Relaxed structures from a DFT study of Al on Si's site next to Al on Si's site in Si (Fd-3m)

They can include metastable forms and reference structures, such as a clean host or a free molecule. Learned potentials proposed many of the starting structures, and made any amorphous part.

A periodic cell (Al2Si254), relaxed in HSE06:
256
Lattice="-10.8781 10.8781 10.8781 10.8781 -10.8781 10.8781 10.8781 10.8781 -10.8781" pbc="T T T"
Si 9.518 9.521 -9.519
Si 10.884 8.166 -8.16
Si 9.528 6.811 -6.8
Si 6.8 14.952 -6.796
Si 8.148 8.16 -5.451
Si 5.441 5.445 -5.437
Si 8.159 13.594 -5.44
Si 5.443 16.287 -5.412
Si 4.084 4.086 -4.072
Si 9.521 4.081 -4.077
Si 6.797 6.803 -4.078
Si 12.235 6.797 -4.085
Si 9.499 9.52 -4.098
Si 6.786 12.237 -4.089
Si 4.077 14.938 -4.061
Si 5.441 2.721 -2.713
Si 16.32 2.725 -2.718
Si 2.717 5.442 -2.716
Si 8.154 5.438 -2.721
Si 13.592 5.432 -2.726
Si 5.436 8.16 -2.719
Si 10.85 8.154 -2.749
Si 2.718 10.876 -2.718
Si 8.139 10.876 -2.738
Si 5.437 13.585 -2.709
Si 2.72 16.299 -2.7
Si 4.077 1.361 -1.358
Si 14.96 1.361 -1.361
Si 6.797 4.08 -1.355
Si 12.235 4.073 -1.361
Si 4.078 6.8 -1.358
Si 9.513 6.796 -1.363
Si 14.932 6.802 -1.357
Si 6.795 9.518 -1.361
Si 12.193 9.521 -1.404
Si 4.077 12.23 -1.352
Si 9.488 12.242 -1.386
Si 6.794 14.958 -1.358
Si 9.528 1.359 -1.347
Si 1.36 14.947 -1.347
Si 10.884 -0.002 0.008
Si 16.316 0.001 0.001
Si 2.716 2.721 -0.001
Si 8.148 2.707 0.001
Si 13.598 2.719 -0.001
Si 5.436 5.439 0.001
Si 10.85 5.409 -0.004
Si 13.468 8.124 -0.034
Si 2.718 8.159 0.001
Si 8.155 8.156 -0.002
Si 0 10.877 -0.001
Si 5.439 10.875 0.004
Si 10.833 10.876 -0.044
Si 2.72 13.591 0.008
Si 8.152 13.599 -0.002
Si 0.011 16.327 0.001
Si 4.079 -1.36 1.361
Si 9.519 -1.361 1.362
Si 14.957 -1.359 1.36
Si 1.359 1.359 1.359
Si 6.791 1.352 1.362
Si 12.241 1.36 1.363
Si 17.678 1.361 1.357
Si -1.358 4.077 1.359
Si 4.076 4.078 1.359
Si 9.499 4.06 1.362
Si 14.954 4.078 1.362
Si 1.358 6.797 1.357
Si 6.795 6.798 1.36
Si 12.193 6.755 1.362
Si -1.359 9.521 1.362
Si 4.078 9.518 1.36
Si 9.513 9.516 1.358
Si 1.359 12.234 1.363
Si 6.797 12.239 1.361
Si -1.341 14.976 1.362
Si 4.08 14.957 1.362
Si 1.367 17.684 1.362
Si 5.438 -2.719 2.721
Si 10.876 -2.721 2.723
Si 2.719 0 2.719
Si 8.157 -0.002 2.721
Si 13.597 -0.001 2.72
Si 19.035 0.001 2.718
Si 0.001 2.718 2.719
Si 5.43 2.712 2.718
Si 10.876 2.717 2.72
Si 16.318 2.719 2.719
Si -2.714 5.433 2.725
Si 2.718 5.44 2.718
Si 8.139 5.421 2.718
Si 13.595 5.434 2.722
Si 10.833 8.114 2.718
Si 0 8.157 2.719
Si 5.439 8.162 2.717
Si -2.715 10.88 2.722
Si 2.719 10.878 2.72
Si 8.157 10.876 2.718
Si 0.002 13.599 2.72
Si 5.44 13.599 2.723
Si -2.702 16.336 2.718
Si 2.721 16.318 2.721
Si 4.082 -4.081 4.081
Si 9.519 -4.084 4.083
Si 14.955 -4.078 4.081
Si 1.363 -1.357 4.08
Si 6.8 -1.363 4.081
Si 12.238 -1.361 4.079
Si 17.669 -1.358 4.072
Si -1.36 1.359 4.077
Si 4.076 1.356 4.08
Si 9.518 1.357 4.079
Si 14.954 1.36 4.076
Si 1.36 4.079 4.077
Si 6.786 4.069 4.079
Si 12.234 4.076 4.082
Si -1.355 6.797 4.082
Si 4.077 6.806 4.072
Si 9.488 6.772 4.084
Si 14.954 6.755 4.124
Si 12.203 9.389 4.114
Si -4.036 9.521 4.124
Si 1.359 9.521 4.076
Si 6.797 9.52 4.081
Si -1.357 12.241 4.083
Si 4.08 12.238 4.079
Si -4.053 14.987 4.084
Si 1.361 14.957 4.079
Si 5.442 -5.438 5.444
Si 2.72 -2.721 5.439
Si 8.157 -2.723 5.444
Si 13.594 -2.721 5.441
Si -0.002 0 5.436
Si 5.44 -0.001 5.438
Si 10.879 -0.001 5.438
Si 16.309 -0.002 5.432
Si 2.719 2.721 5.437
Si 8.159 2.718 5.435
Si 13.597 2.717 5.441
Si 0.003 5.438 5.438
Si 5.437 5.449 5.427
Si 10.874 5.435 5.443
Si 2.72 8.166 5.433
Si 8.152 8.156 5.441
Si 0.002 10.878 5.441
Si 5.44 10.881 5.441
Si 10.88 10.853 5.437
Si -2.716 13.601 5.443
Si 2.719 13.596 5.438
Si 0 16.316 5.435
Si 13.599 8.114 5.484
Si -2.69 8.154 5.467
Si -5.395 10.876 5.484
Si 6.791 -4.073 6.812
Si 12.234 -4.084 6.798
Si 4.076 -1.358 6.798
Si 9.521 -1.361 6.796
Si 14.954 -1.361 6.798
Si 1.356 1.362 6.796
Si 6.8 1.362 6.793
Si 12.238 1.357 6.799
Si -1.362 4.081 6.796
Si 4.077 4.098 6.78
Si 9.516 4.076 6.801
Si -4.077 6.795 6.804
Si 1.36 6.811 6.789
Si 6.794 6.8 6.8
Si 12.233 6.772 6.829
Si -6.797 9.516 6.804
Si -1.341 9.52 6.818
Si 4.08 9.521 6.798
Si 9.511 9.513 6.806
Si -4.053 12.242 6.829
Si 1.361 12.237 6.799
Si 6.803 12.241 6.798
Si 4.08 14.955 6.796
Si 5.443 2.747 8.129
Si 2.72 5.458 8.141
Si 8.156 -5.437 8.161
Si 5.426 -2.707 8.176
Si 10.872 -2.723 8.16
Si 2.716 0.002 8.154
Si 8.165 0.005 8.152
Si -0.004 2.723 8.154
Si 10.881 2.718 8.158
Si -2.719 5.438 8.163
Si 8.159 5.443 8.157
Si -5.437 8.156 8.162
Si 0.011 8.16 8.169
Si 5.437 8.161 8.159
Si 10.876 8.156 8.165
Si -8.157 10.876 8.16
Si -2.702 10.876 8.178
Si 2.721 10.879 8.16
Si 8.155 10.88 8.162
Si 0 13.594 8.158
Si 9.519 -9.515 9.514
Si 6.791 -6.786 9.526
Si 12.234 -6.8 9.514
Si 9.505 -4.073 9.526
Si 12.236 -1.363 9.517
Si 6.796 -1.335 9.521
Si 4.076 1.404 9.475
Si 9.524 1.362 9.517
Si 1.355 4.109 9.492
Si 6.801 4.084 9.515
Si -6.799 6.798 9.522
Si -1.361 6.803 9.52
Si 4.079 6.802 9.518
Si 9.517 6.8 9.523
Si -9.52 9.52 9.52
Si -4.079 9.518 9.522
Si 1.367 9.52 9.526
Si 6.797 9.519 9.52
Si 5.473 0.129 10.844
Si 2.721 2.763 10.834
Si 10.876 -10.875 10.877
Si 8.156 -8.154 10.875
Si 5.426 -5.422 10.891
Si 10.872 -5.438 10.875
Si 8.14 -2.707 10.891
Si 8.188 2.747 10.874
Si -5.441 5.439 10.881
Si -0.002 5.445 10.876
Si 5.441 5.442 10.876
Si -8.157 8.162 10.878
Si -2.721 8.16 10.881
Si 2.722 8.158 10.882
Si 8.157 8.161 10.88
Si -5.443 10.875 10.878
Al 4.265 -1.546 12.051
Si 1.325 1.394 12.109
Si 6.842 1.404 12.24
Si -1.367 4.086 12.233
Si 4.081 4.084 12.236
Si -4.081 6.8 12.239
Si 1.358 6.8 12.24
Si 6.799 6.802 12.238
Si 6.795 -4.076 12.263
Si 0.002 2.716 13.573
Si 5.483 2.763 13.596
Si -2.723 5.442 13.599
Si 2.721 5.44 13.596
Si 5.435 8.158 13.595
Si 5.472 -2.753 13.727
Al 2.532 0.186 13.785
Si -1.343 1.347 14.945
Si 1.372 4.062 14.945
Si 4.208 1.394 14.992
Si -4.075 4.078 14.961
Si -2.707 2.713 16.311
Si 2.744 2.716 16.315
Si 0.006 5.426 16.311
Si 1.372 1.347 17.66
Si -1.358 4.077 17.675
Si 0.006 2.713 19.024

A periodic cell (Al2Si254, charge -1, net moment 1 μB), relaxed in HSE06:
256
Lattice="-10.8781 10.8781 10.8781 10.8781 -10.8781 10.8781 10.8781 10.8781 -10.8781" pbc="T T T"
Si 9.519 9.52 -9.519
Si 10.884 8.166 -8.159
Si 9.526 6.809 -6.8
Si 5.44 5.441 -5.437
Si 10.879 5.439 -5.441
Si 8.15 8.16 -5.449
Si 8.158 13.596 -5.44
Si 5.438 16.296 -5.42
Si 4.077 4.092 -4.066
Si 9.52 4.079 -4.079
Si 6.797 6.801 -4.079
Si 12.236 6.797 -4.081
Si 9.503 9.518 -4.094
Si 6.789 12.237 -4.087
Si 4.079 14.943 -4.064
Si 5.44 2.722 -2.717
Si 10.879 2.717 -2.719
Si 16.32 2.723 -2.719
Si 2.72 5.448 -2.71
Si 8.157 5.439 -2.72
Si 13.599 5.426 -2.733
Si 5.438 8.16 -2.718
Si 10.858 8.16 -2.741
Si 2.718 10.876 -2.719
Si 8.144 10.878 -2.734
Si 5.437 13.588 -2.711
Si 2.719 16.302 -2.705
Si 4.078 1.36 -1.362
Si 14.958 1.362 -1.36
Si 6.797 4.079 -1.358
Si 12.236 4.077 -1.362
Si 4.078 6.805 -1.354
Si 9.517 6.797 -1.362
Si 14.931 6.793 -1.366
Si 6.799 9.518 -1.36
Si 12.207 9.512 -1.385
Si 4.078 12.231 -1.353
Si 9.497 12.237 -1.379
Si 6.796 14.957 -1.358
Si 9.526 1.358 -1.35
Si 1.361 14.949 -1.35
Si 10.884 -0.001 0.007
Si 16.314 0.001 0.003
Si 2.718 2.72 -0.002
Si 8.15 2.71 0.001
Si 13.599 2.722 0
Si 5.438 5.44 0.002
Si 10.858 5.418 0.001
Si 13.517 8.121 -0.038
Si 2.718 8.162 0.003
Si 8.161 8.159 0.001
Si 5.441 10.876 0.004
Si 10.853 10.884 -0.03
Si 2.72 13.591 0.007
Si 0.009 16.326 0.001
Si 4.078 -1.359 1.36
Si 9.519 -1.361 1.362
Si 14.956 -1.36 1.361
Si 1.363 1.357 1.358
Si 6.792 1.353 1.36
Si 12.241 1.362 1.362
Si 17.677 1.362 1.359
Si -1.351 4.07 1.36
Si 4.077 4.079 1.359
Si 9.503 4.064 1.36
Si 14.956 4.083 1.361
Si 1.357 6.798 1.358
Si 6.799 6.799 1.359
Si 12.207 6.774 1.354
Si 4.079 9.519 1.361
Si 9.523 9.518 1.359
Si 1.357 12.234 1.362
Si 6.801 12.238 1.361
Si -1.345 14.972 1.36
Si 4.08 14.957 1.362
Si 1.366 17.683 1.36
Si 5.436 -2.716 2.721
Si 10.877 -2.722 2.721
Si 2.72 -0.001 2.72
Si 8.158 -0.002 2.721
Si 13.598 0 2.719
Si 19.036 0.001 2.718
Si 0.006 2.713 2.719
Si 5.432 2.713 2.719
Si 10.878 2.72 2.72
Si 16.317 2.722 2.718
Si -2.707 5.426 2.718
Si 2.718 5.44 2.718
Si 8.143 5.424 2.72
Si 13.597 5.444 2.72
Si 10.853 8.128 2.726
Si -0.003 8.158 2.718
Si 5.441 8.162 2.718
Si 2.719 10.877 2.719
Si 8.162 10.877 2.718
Si -0.001 13.598 2.72
Si 5.441 13.598 2.721
Si -2.705 16.332 2.72
Si 2.721 16.318 2.721
Si 4.08 -4.08 4.082
Si 9.518 -4.083 4.082
Si 14.956 -4.082 4.08
Si 1.363 -1.358 4.081
Si 6.799 -1.361 4.082
Si 12.241 -1.361 4.076
Si 17.67 -1.359 4.072
Si -1.359 1.358 4.079
Si 4.077 1.356 4.081
Si 9.519 1.359 4.078
Si 14.955 1.362 4.076
Si -4.078 4.077 4.081
Si 1.361 4.078 4.079
Si 6.789 4.071 4.078
Si 12.238 4.082 4.079
Si -1.358 6.797 4.081
Si 4.078 6.805 4.072
Si 9.497 6.779 4.078
Si 14.963 6.774 4.11
Si 12.2 9.438 4.117
Si -4.055 9.512 4.11
Si 1.357 9.52 4.076
Si 6.801 9.52 4.08
Si -1.363 12.237 4.079
Si 4.08 12.235 4.076
Si -4.06 14.979 4.078
Si 1.36 14.956 4.078
Si 5.441 -5.439 5.443
Si 2.721 -2.72 5.442
Si 8.158 -2.722 5.443
Si 13.596 -2.722 5.44
Si 0 0 5.439
Si 5.439 -0.001 5.442
Si 10.884 -0.001 5.433
Si 16.31 -0.001 5.433
Si 2.719 2.72 5.439
Si 8.158 2.718 5.437
Si 13.597 2.72 5.439
Si 0.002 5.439 5.438
Si 5.437 5.447 5.429
Si 10.876 5.438 5.441
Si 2.72 8.166 5.433
Si 8.156 8.157 5.441
Si -0.001 10.879 5.439
Si 5.441 10.88 5.44
Si 10.872 10.852 5.446
Si -2.718 13.6 5.441
Si 2.72 13.592 5.433
Si 13.591 8.128 5.464
Si -2.699 8.16 5.459
Si -5.409 10.884 5.464
Si 9.519 -6.8 6.798
Si 6.792 -4.073 6.809
Si 12.235 -4.083 6.799
Si 4.078 -1.358 6.803
Si 9.527 -1.359 6.79
Si 14.955 -1.361 6.798
Si 1.36 1.359 6.801
Si 6.801 1.361 6.797
Si 12.239 1.359 6.798
Si -1.36 4.079 6.797
Si 4.079 4.094 6.784
Si 9.518 4.078 6.799
Si -4.078 6.797 6.8
Si 1.361 6.809 6.791
Si 6.796 6.8 6.799
Si 12.239 6.779 6.82
Si -1.345 9.518 6.814
Si 4.08 9.52 6.798
Si 9.505 9.52 6.812
Si -4.06 12.237 6.82
Si 1.36 12.236 6.798
Si 6.802 12.241 6.799
Si 4.078 14.948 6.79
Si 8.171 -0.002 8.145
Si 5.438 2.739 8.138
Si 2.719 5.454 8.144
Si 8.157 -5.438 8.16
Si 5.431 -2.712 8.175
Si 10.874 -2.722 8.159
Si 2.719 0.001 8.164
Si -0.002 2.721 8.157
Si 10.88 2.718 8.159
Si -2.72 5.439 8.16
Si 8.158 5.441 8.159
Si -5.44 8.159 8.156
Si 0.009 8.16 8.167
Si 5.437 8.159 8.16
Si 10.876 8.157 8.161
Si -2.705 10.878 8.173
Si 2.721 10.879 8.159
Si 8.149 10.878 8.168
Si 9.518 -9.516 9.515
Si 6.792 -6.788 9.525
Si 12.235 -6.799 9.515
Si 9.507 -4.073 9.525
Si 12.235 -1.361 9.518
Si 6.805 -1.334 9.512
Si 4.085 1.39 9.493
Si 9.52 1.361 9.516
Si 1.361 4.1 9.499
Si 6.801 4.081 9.516
Si -6.799 6.799 9.518
Si -1.36 6.801 9.52
Si 4.079 6.799 9.518
Si 9.518 6.8 9.521
Si -4.08 9.518 9.518
Si 1.366 9.519 9.525
Si 6.792 9.519 9.525
Si 5.477 0.08 10.84
Si 2.713 2.745 10.848
Si 10.877 -10.877 10.876
Si 8.158 -8.155 10.876
Si 5.431 -5.423 10.886
Si 10.874 -5.439 10.875
Si 8.142 -2.712 10.886
Si 10.875 -0.001 10.878
Si -2.722 2.722 10.877
Si 8.179 2.739 10.879
Si -5.441 5.44 10.879
Si -0.003 5.441 10.876
Si 5.438 5.437 10.879
Si -8.157 8.162 10.876
Si -2.721 8.16 10.879
Si 2.721 8.157 10.882
Si 8.157 8.159 10.88
Si -5.443 10.876 10.876
Al 4.163 -1.443 12.155
Si 9.514 -1.358 12.239
Si 1.322 1.397 12.158
Si 6.823 1.39 12.232
Si -1.373 4.092 12.24
Si 4.08 4.074 12.237
Si -4.086 6.805 12.239
Si 1.359 6.796 12.239
Si 6.799 6.799 12.238
Si 6.805 -4.086 12.264
Si 8.153 0.001 13.598
Si -0.007 2.726 13.572
Si 5.469 2.744 13.604
Si -2.729 5.448 13.597
Si 2.721 5.435 13.596
Si 5.435 8.157 13.596
Si 5.476 -2.757 13.678
Al 2.636 0.083 13.681
Si 1.367 4.063 14.95
Si -1.344 1.352 14.95
Si 4.159 1.398 14.995
Si -4.076 4.079 14.96
Si -2.709 2.713 16.311
Si 2.745 2.726 16.324
Si 0.006 5.429 16.311
Si 4.08 -1.36 17.672
Si 1.367 1.352 17.661
Si 2.721 -0.001 19.033
Si 0.006 2.713 19.026
Si 1.359 -1.358 20.394

A periodic cell (Al2Si254, charge -2), relaxed in HSE06:
256
Lattice="-10.8781 10.8781 10.8781 10.8781 -10.8781 10.8781 10.8781 10.8781 -10.8781" pbc="T T T"
Si 9.518 9.519 -9.519
Si 10.883 8.164 -8.158
Si 8.158 10.879 -8.159
Si 9.524 6.806 -6.8
Si 5.44 5.437 -5.437
Si 10.879 5.44 -5.439
Si 8.152 8.16 -5.446
Si 5.431 16.308 -5.429
Si 4.072 4.104 -4.054
Si 6.797 6.799 -4.081
Si 12.236 6.797 -4.077
Si 4.078 9.518 -4.08
Si 9.507 9.516 -4.089
Si 6.792 12.236 -4.085
Si 4.081 14.948 -4.068
Si 5.44 2.722 -2.721
Si 10.879 2.719 -2.718
Si 16.318 2.721 -2.721
Si 8.159 5.441 -2.718
Si 13.604 5.414 -2.744
Si 2.721 5.458 -2.7
Si 5.44 8.16 -2.717
Si 10.868 8.167 -2.729
Si 2.718 10.878 -2.719
Si 8.149 10.88 -2.73
Si 5.437 13.591 -2.713
Si 2.717 16.307 -2.71
Si 9.524 1.358 -1.353
Si 14.956 1.363 -1.359
Si 6.797 4.078 -1.36
Si 12.236 4.082 -1.362
Si 9.52 6.799 -1.36
Si 14.934 6.775 -1.383
Si 6.802 9.518 -1.359
Si 12.226 9.504 -1.363
Si 4.079 12.233 -1.354
Si 9.508 12.23 -1.369
Si 1.361 14.952 -1.353
Si 4.079 6.812 -1.347
Si 10.883 0.001 0.006
Si 16.309 0.002 0.008
Si 2.72 2.719 -0.003
Si 8.152 2.713 0.002
Si 13.598 2.725 0.001
Si -0.001 5.438 -0.001
Si 5.44 5.441 0.002
Si 10.868 5.429 0.008
Si 13.573 8.113 -0.045
Si 2.717 8.166 0.008
Si 8.166 8.163 0.004
Si 5.442 10.877 0.003
Si 2.719 13.593 0.006
Si 0.006 16.323 0.002
Si 12.226 6.796 1.345
Si 4.077 -1.358 1.358
Si 9.518 -1.36 1.361
Si 14.955 -1.361 1.362
Si 1.367 1.352 1.358
Si 6.793 1.354 1.36
Si 12.24 1.363 1.361
Si 17.676 1.363 1.361
Si -1.341 4.06 1.362
Si 4.078 4.079 1.359
Si 9.507 4.07 1.358
Si 14.957 4.088 1.36
Si 1.357 6.8 1.361
Si 6.802 6.8 1.359
Si 4.08 9.521 1.362
Si 9.533 9.52 1.361
Si 1.356 12.235 1.361
Si 6.804 12.237 1.361
Si -1.351 14.968 1.358
Si 4.08 14.957 1.361
Si 1.365 17.682 1.359
Si 5.431 -2.712 2.722
Si 2.721 -0.002 2.721
Si 8.158 -0.001 2.721
Si 13.599 0.002 2.717
Si 0.013 2.707 2.72
Si 5.433 2.714 2.72
Si 10.878 2.723 2.721
Si 16.316 2.725 2.719
Si -2.695 5.414 2.713
Si 2.718 5.439 2.719
Si 8.149 5.428 2.722
Si 13.599 5.454 2.718
Si 10.875 8.147 2.734
Si -0.006 8.159 2.719
Si 5.442 8.161 2.719
Si 2.718 10.876 2.717
Si 8.167 10.878 2.719
Si -0.004 13.597 2.72
Si 5.442 13.597 2.719
Si -2.709 16.327 2.722
Si 2.72 16.318 2.721
Si 4.078 -4.078 4.083
Si 9.517 -4.08 4.081
Si 1.362 -1.358 4.083
Si 6.798 -1.359 4.083
Si 12.245 -1.361 4.072
Si 17.671 -1.36 4.074
Si -1.358 1.358 4.081
Si 4.077 1.357 4.083
Si 9.52 1.361 4.078
Si 14.956 1.363 4.077
Si -4.077 4.082 4.081
Si 1.361 4.077 4.081
Si 6.792 4.073 4.078
Si 12.242 4.088 4.075
Si -1.362 6.796 4.081
Si 4.079 6.804 4.074
Si 9.508 6.789 4.071
Si -4.076 9.504 4.091
Si 1.356 9.52 4.077
Si 6.804 9.519 4.079
Si 12.193 9.494 4.124
Si -1.368 12.234 4.076
Si 4.081 12.23 4.072
Si -4.07 14.967 4.071
Si 1.358 14.955 4.077
Si 5.44 -5.441 5.44
Si 2.72 -2.719 5.445
Si 8.16 -2.721 5.44
Si 13.598 -2.722 5.439
Si 0 0.001 5.443
Si 5.438 -0.001 5.445
Si 10.891 0 5.427
Si 16.311 0.001 5.434
Si -2.721 2.72 5.438
Si 2.718 2.719 5.443
Si 8.157 2.718 5.44
Si 13.596 2.723 5.438
Si 0 5.44 5.438
Si 5.437 5.445 5.433
Si 10.878 5.442 5.439
Si 13.583 8.148 5.442
Si -2.71 8.167 5.449
Si 2.719 8.164 5.434
Si 8.161 8.157 5.441
Si -5.428 10.892 5.442
Si -0.004 10.879 5.439
Si 5.442 10.877 5.438
Si -2.722 13.598 5.439
Si 2.72 13.585 5.426
Si 10.855 10.855 5.463
Si 9.518 -6.799 6.799
Si 6.793 -4.075 6.805
Si 12.236 -4.08 6.801
Si 4.078 -1.359 6.808
Si 9.537 -1.357 6.78
Si 1.364 1.355 6.807
Si 6.8 1.361 6.802
Si 12.239 1.361 6.797
Si -1.358 4.078 6.8
Si 4.081 4.09 6.79
Si 9.52 4.081 6.797
Si -4.079 6.799 6.797
Si 1.361 6.805 6.793
Si 6.799 6.8 6.798
Si 12.246 6.79 6.808
Si -1.351 9.516 6.81
Si 4.08 9.519 6.799
Si 9.493 9.525 6.824
Si -4.07 12.23 6.809
Si 1.358 12.236 6.797
Si 6.799 12.239 6.8
Si 4.076 14.939 6.78
Si -1.361 14.956 6.798
Si 8.183 -0.007 8.134
Si 5.431 2.729 8.15
Si 2.717 5.448 8.148
Si 8.158 -5.439 8.159
Si 5.437 -2.718 8.172
Si 10.877 -2.721 8.158
Si 2.721 -0.002 8.174
Si 0 2.719 8.161
Si 10.878 2.718 8.16
Si -2.721 5.44 8.158
Si 8.157 5.438 8.16
Si -5.444 8.163 8.151
Si 0.007 8.16 8.165
Si 5.437 8.157 8.161
Si 10.876 8.157 8.157
Si -2.709 10.88 8.168
Si 2.72 10.879 8.159
Si 8.14 10.876 8.177
Si 9.517 -9.517 9.518
Si 6.794 -6.793 9.523
Si 12.236 -6.797 9.518
Si 9.513 -4.075 9.523
Si 12.235 -1.359 9.519
Si 6.822 -1.337 9.495
Si 4.093 1.371 9.516
Si 9.516 1.361 9.516
Si -4.08 4.078 9.52
Si 1.367 4.089 9.509
Si 6.799 4.077 9.518
Si -6.798 6.8 9.515
Si -1.359 6.799 9.52
Si 4.08 6.796 9.519
Si 9.519 6.8 9.518
Si -4.08 9.518 9.515
Si 1.365 9.518 9.524
Si 6.786 9.519 9.531
Si -6.8 12.237 9.513
Si 5.484 0.024 10.833
Si 8.16 -8.158 10.877
Si 5.438 -5.426 10.88
Si 8.146 -2.718 10.88
Si -0.003 0.014 10.867
Si 10.872 -0.001 10.879
Si -2.718 2.722 10.877
Si 2.705 2.723 10.867
Si 8.168 2.729 10.886
Si -5.441 5.441 10.877
Si -0.003 5.437 10.877
Si 5.435 5.431 10.882
Si -8.158 8.161 10.875
Si -2.722 8.161 10.877
Si 2.72 8.155 10.881
Si 8.156 8.157 10.88
Si -5.442 10.877 10.875
Al 4.111 -1.392 12.207
Si 9.509 -1.359 12.239
Si 1.314 1.405 12.214
Si 6.802 1.371 12.224
Si -1.385 4.104 12.245
Si 4.077 4.065 12.24
Si -4.093 6.812 12.238
Si 1.36 6.793 12.239
Si 6.798 6.795 12.237
Si 6.822 -4.103 12.262
Si 5.485 -2.765 13.623
Al 2.689 0.032 13.628
Si 8.144 -0.002 13.596
Si -0.024 2.743 13.575
Si 5.45 2.723 13.612
Si 2.719 5.43 13.598
Si -2.739 5.458 13.596
Si 0 8.156 13.597
Si 5.436 8.155 13.597
Si 4.094 -4.083 14.969
Si -1.348 1.359 14.957
Si 4.103 1.405 15.003
Si -4.079 4.081 14.959
Si 1.36 4.067 14.957
Si 4.078 6.793 14.957
Si -2.715 2.715 16.313
Si 2.742 2.743 16.341
Si 0.004 5.434 16.313
Si 4.077 -1.358 17.662
Si 1.36 1.359 17.664
Si 2.719 0 19.028
Si 0.004 2.715 19.032
Si 1.36 -1.359 20.391
Si 0 -0.001 21.753
